Relaxed structures from a DFT study of gaseous GaBr3(NCMe); name: (acetonitrile)tribromogallium

They can include metastable forms and fragments. An ion may have rearranged or come apart. Learned potentials proposed many of the starting structures.

The neutral form of GaBr3(NCMe) (3 Br, 2 C, 1 Ga, 3 H and 1 N atoms, singlet), relaxed in ωB97X-D3(BJ):
10
pbc="F F F"
Ga -0.52 1.453 1.809
Br -1.158 -0.045 3.416
Br -2.177 2.718 0.87
Br 1.509 2.471 2.098
C 0.501 -1.4 -1.744
C 0.177 -0.519 -0.634
N -0.077 0.174 0.237
H -0.21 -1.234 -2.554
H 0.443 -2.436 -1.409
H 1.512 -1.182 -2.091

The cation of GaBr3(NCMe) (3 Br, 2 C, 1 Ga, 3 H and 1 N atoms, charge +1, doublet), relaxed in ωB97X-D3(BJ):
10
pbc="F F F"
Ga -0.607 1.526 1.519
Br -0.935 0.283 3.49
Br -1.964 3.073 0.688
Br 1.359 1.906 2.756
C 0.469 -1.448 -1.774
C 0.143 -0.523 -0.708
N -0.114 0.207 0.134
H 0.311 -2.469 -1.42
H 1.516 -1.31 -2.055
H -0.176 -1.245 -2.63

The anion of GaBr3(NCMe) (3 Br, 2 C, 1 Ga, 3 H and 1 N atoms, charge -1, doublet), relaxed in ωB97X-D3(BJ):
10
pbc="F F F"
Ga -1.879 0.323 2.269
Br -2.584 1.558 0.334
Br -1.681 -1.975 1.602
Br 0.33 1.086 2.821
C 0.651 -0.112 -0.806
C 1.604 -0.272 -1.901
N 2.354 -0.399 -2.763
H 1.144 0.309 0.072
H 0.22 -1.074 -0.529
H -0.159 0.558 -1.098

The neutral form of GaBr2(NCMe) (2 Br, 2 C, 1 Ga, 3 H and 1 N atoms, doublet), relaxed in ωB97X-D3(BJ):
9
pbc="F F F"
Ga 0.189 -1.867 -2.1
Br 1.008 -0.259 -3.581
Br -2.122 -2.19 -2.151
C 0.142 1.028 1.692
C 0.183 0.116 0.559
N 0.209 -0.593 -0.337
H -0.895 1.295 1.9
H 0.577 0.543 2.566
H 0.71 1.928 1.451

The cation of GaBr2(NCMe) (2 Br, 2 C, 1 Ga, 3 H and 1 N atoms, charge +1, singlet), relaxed in ωB97X-D3(BJ):
9
pbc="F F F"
Ga -0.199 -1.298 -2.176
Br 1.307 -0.606 -3.626
Br -1.824 -2.777 -2.025
C 0.158 1.034 1.729
C 0.049 0.294 0.489
N -0.041 -0.29 -0.491
H -0.814 1.471 1.966
H 0.46 0.349 2.524
H 0.904 1.822 1.61

The anion of GaBr2(NCMe) (2 Br, 2 C, 1 Ga, 3 H and 1 N atoms, charge -1, singlet), relaxed in ωB97X-D3(BJ):
9
pbc="F F F"
Ga 2.933 -1.595 -1.956
Br 1.525 0.463 -2.407
Br 1.81 -2.346 0.187
C -0.7 0.477 0.37
C -1.734 0.778 1.357
N -2.55 1.022 2.13
H -0.15 -0.427 0.637
H 0.009 1.301 0.297
H -1.144 0.328 -0.614
